Relaxed point defects in GdTi4C2O4 (Cmc21)

Each is one defect in a periodic cell, named by the atoms that it adds and removes. Nearby atoms may have rearranged, and its site needn't be the most stable one. Unless it was free, the lattice is the bulk crystal's, which may come from another functional.

One interstitial He atom (C12Gd6HeO24Ti24, net moment 38.2 μB), relaxed in r2SCAN with the lattice free:
67
Lattice="4.6008 -5.0226 -0.0002 4.6009 5.0226 0.0002 9.2017 0.0006 15.3939" pbc="T T T"
C 1.534 -0.061 0.02
C 4.6 -0.061 0.02
C 7.668 -0.057 0.013
Ti 4.603 -3.702 0.705
Ti 3.067 1.318 0.701
Ti 6.132 1.321 0.705
C 3.067 -2.345 1.371
C 6.135 -2.348 1.371
C 4.6 2.675 1.371
Ti 4.602 -1.026 1.911
Ti 7.668 -1.026 1.908
Ti 6.133 3.996 1.912
O 3.067 0.37 2.499
O 6.135 0.37 2.502
O 9.201 0.37 2.502
Gd 6.135 -3.359 3.756
Gd 4.6 1.663 3.756
Gd 7.668 1.664 3.756
O 4.601 -1.687 3.919
O 7.668 -1.686 3.919
O 6.133 3.335 3.919
O 7.668 -4.556 5.216
O 6.135 0.468 5.215
O 9.2 0.468 5.215
Ti 4.601 -0.854 5.78
Ti 7.668 -0.856 5.779
Ti 10.734 -0.854 5.78
O 6.136 -2.239 6.322
O 9.199 -2.239 6.322
O 7.668 2.786 6.321
Ti 7.668 -3.665 7.09
Ti 6.134 1.361 7.08
Ti 9.202 1.361 7.08
C 9.205 -4.977 7.664
C 10.731 0.046 7.664
C 7.668 0.052 7.67
Ti 9.201 -1.33 8.362
Ti 12.269 -1.326 8.353
Ti 10.735 3.692 8.362
C 10.739 -2.683 9.017
C 9.197 2.34 9.017
C 12.269 2.317 9.038
Ti 7.668 1.032 9.544
Ti 10.706 1 9.543
Ti 13.831 1 9.543
O 9.201 -0.382 10.134
O 10.735 4.641 10.135
O 12.269 -0.379 10.163
Gd 10.717 -1.588 11.444
Gd 13.82 -1.588 11.444
Gd 12.269 3.078 11.426
He 7.668 0.052 11.565
O 10.671 1.615 11.616
O 13.867 1.615 11.616
O 12.269 -3.093 11.66
O 9.216 -0.488 12.973
O 15.321 -0.488 12.973
O 12.269 -0.445 12.956
Ti 12.269 -4.156 13.549
Ti 10.715 0.836 13.537
Ti 13.823 0.836 13.537
O 12.269 2.219 14.034
O 13.807 -2.798 14.092
O 15.331 2.225 14.092
Ti 12.269 -1.37 14.822
Ti 15.333 -1.368 14.821
Ti 13.805 3.655 14.821
